Relaxed structures: Si0.40625Ge0.59375/Si0.9375Ge0.0625 on Si(001)

Each layer is strained to the substrate's lattice, and an alloy is one quasirandom cell.

A superlattice of the two layers (Ge31Si65), relaxed in r2SCAN:
96
Lattice="7.682 0 0 0 7.682 0 0 0 33.2891" pbc="T T T"
Si 3.824 0.002 0.676
Si 3.846 3.838 0.655
Ge 7.676 3.845 0.668
Si 0.017 7.677 0.687
Si 1.924 7.677 2.045
Ge 5.759 0.018 2.078
Ge 1.952 3.845 2.078
Ge 5.729 3.821 2.104
Ge 1.923 1.882 3.481
Si 5.757 1.913 3.506
Ge 1.952 5.8 3.5
Ge 5.731 5.767 3.541
Ge 3.863 1.908 4.919
Ge 7.658 1.91 4.921
Ge 0.014 5.769 4.946
Si 3.827 5.774 4.945
Ge 3.813 3.862 6.344
Ge 7.679 0.004 6.413
Ge 0.029 3.834 6.383
Ge 3.843 7.66 6.374
Si 1.938 0.025 7.787
Si 1.935 3.815 7.792
Ge 5.749 3.871 7.799
Si 5.744 7.655 7.792
Si 1.957 1.916 9.163
Ge 5.727 1.887 9.191
Ge 1.952 5.764 9.166
Si 5.731 5.795 9.196
Ge 0.037 1.886 10.572
Si 3.809 1.913 10.595
Si 3.86 5.771 10.598
Ge 7.661 5.798 10.578
Si 3.845 3.839 11.935
Si 0.027 0.001 12.013
Si 3.816 0.003 11.964
Ge 7.678 3.842 11.986
Ge 5.75 0.027 13.373
Ge 5.719 3.814 13.397
Ge 1.962 3.854 13.375
Si 1.935 7.672 13.361
Ge 1.93 1.892 14.779
Si 5.75 1.914 14.808
Ge 1.961 5.794 14.815
Ge 5.722 5.768 14.826
Ge 3.861 1.91 16.235
Ge 7.66 1.917 16.217
Ge 0.002 5.766 16.24
Si 3.84 5.774 16.261
Si 7.677 0.005 17.638
Si 7.681 3.837 17.626
Si 3.841 3.86 17.613
Si 3.845 7.664 17.635
Si 1.921 0.002 18.983
Si 1.924 3.839 18.969
Si 5.758 3.845 18.977
Si 5.76 7.679 18.992
Si 1.922 1.927 20.334
Si 5.759 1.924 20.34
Si 1.92 5.755 20.332
Si 5.761 5.759 20.347
Si 0.003 1.926 21.689
Si 3.837 1.926 21.698
Si 0.005 5.756 21.697
Si 3.835 5.757 21.698
Si 0.024 0.006 23.036
Si 3.816 0 23.044
Si 0.001 3.836 23.059
Si 3.84 3.841 23.067
Si 1.916 0.004 24.421
Ge 5.765 0.004 24.421
Si 1.916 3.837 24.422
Si 5.766 3.837 24.422
Si 1.919 1.922 25.789
Si 5.762 1.945 25.81
Si 5.786 5.737 25.789
Si 1.896 5.76 25.768
Si 0.004 1.926 27.158
Si 3.837 1.927 27.158
Si 0.004 5.756 27.157
Ge 3.837 5.756 27.157
Si 0.001 0 28.511
Si 3.84 0.024 28.529
Si 0.004 3.84 28.524
Si 3.837 3.817 28.546
Si 1.919 0.003 29.876
Si 5.763 0.005 29.872
Si 1.916 3.838 29.893
Si 5.766 3.836 29.89
Si 1.916 1.914 31.242
Si 5.767 1.91 31.245
Si 1.923 5.767 31.24
Si 5.759 5.771 31.233
Si 0.003 1.891 32.598
Si 3.839 1.914 32.597
Si 3.845 5.767 32.602
Si 7.679 5.79 32.585
